Relaxed crystal structures

Tb2O2S (P-3m1), relaxed in r2SCAN+rVV10:
{"group": "P-3m1", "cell": {"a": 3.801, "c": 6.601}, "sites": [["Tb", "2d", "1/3", "2/3", 0.2825], ["O", "2d", "1/3", "2/3", 0.629], ["S", "1a", 0, 0, 0]]}

Na2MgS2 (P-3m1), relaxed in r2SCAN+rVV10:
{"group": "P-3m1", "cell": {"a": 4.108, "c": 6.778}, "sites": [["S", "2d", "1/3", "2/3", 0.2025], ["Na", "2d", "1/3", "2/3", 0.6358], ["Mg", "1a", 0, 0, 0]]}

Li2BaS2 (P-3m1), relaxed in r2SCAN+rVV10:
{"group": "P-3m1", "cell": {"a": 4.269, "c": 7.123}, "sites": [["S", "2d", "1/3", "2/3", 0.2724], ["Li", "2d", "1/3", "2/3", 0.612], ["Ba", "1a", 0, 0, 0]]}
